Relaxed surfaces of NbPd3Te (Pmmm)

Miller indices refer to the conventional cell with roughly a = 3.9 Å, b = 4.0 Å, c = 24.7 Å. A slab's termination, or an adsorbate's site, needn't be the most stable one. Unless it was free, the lattice is the bulk crystal's, which may come from another functional.

A (001) slab (4 Nb, 12 Pd and 4 Te atoms), relaxed in RPBE with the first 14 atoms held:
20
Lattice="3.9404 0 0 0 3.9987 0 0 0 36.9674" pbc="T T F"
Pd 1.97 0 11.331
Pd 0 1.999 11.383
Nb 0 0 13.384
Pd 1.97 1.999 13.384
Pd 1.97 0 15.438
Pd 0 1.999 15.385
Nb 1.97 1.999 17.32
Pd 0 0 17.544
Te 0 1.999 19.378
Te 1.97 0 21.995
Pd 0 0 23.84
Pd 1.97 1.999 23.834
Pd 1.97 0 25.786
Nb 0 1.999 25.786
Te 0 1.999 7.368
Pd 0 0 9.2
Nb 1.97 1.999 9.432
Pd 0 0 27.746
Pd 1.97 1.999 27.75
Te 1.97 0 29.595

A (001) slab with H added as an adsorbate (1 H, 8 Nb, 24 Pd and 8 Te atoms), relaxed in RPBE with the first 34 atoms held:
41
Lattice="3.9404 3.9987 0 -3.9404 3.9987 0 0 0 36.9674" pbc="T T F"
Te -1.97 3.999 6.122
Te 1.97 3.999 6.122
Pd 0 0 7.971
Pd -1.97 1.999 7.968
Pd 1.97 1.999 7.968
Pd 0 3.999 7.971
Nb 0 1.999 9.931
Pd -1.97 3.999 9.931
Pd 1.97 3.999 9.931
Nb 0 5.998 9.931
Pd 0 0 11.877
Pd -1.97 1.999 11.883
Pd 1.97 1.999 11.883
Pd 0 3.999 11.877
Te -1.97 3.999 13.722
Te 1.97 3.999 13.722
Te 0 1.999 16.339
Te 0 5.998 16.339
Pd 0 0 18.174
Pd 0 3.999 18.174
Nb -1.97 1.999 18.397
Nb 1.97 1.999 18.397
Pd 0 1.999 20.332
Pd -1.97 3.999 20.28
Pd 1.97 3.999 20.28
Pd 0 5.998 20.332
Nb 0 0 22.333
Pd -1.97 1.999 22.333
Pd 1.97 1.999 22.333
Nb 0 3.999 22.333
Pd 0 1.999 24.334
Pd 0 5.998 24.334
Pd -1.97 3.999 24.387
Pd 1.97 3.999 24.387
Nb 1.97 2.063 26.32
Nb 1.97 5.935 26.32
Pd -3.934 3.999 26.572
H -1.97 3.999 26.592
Pd -0.006 3.999 26.572
Te 0 1.999 28.389
Te 0 5.998 28.389
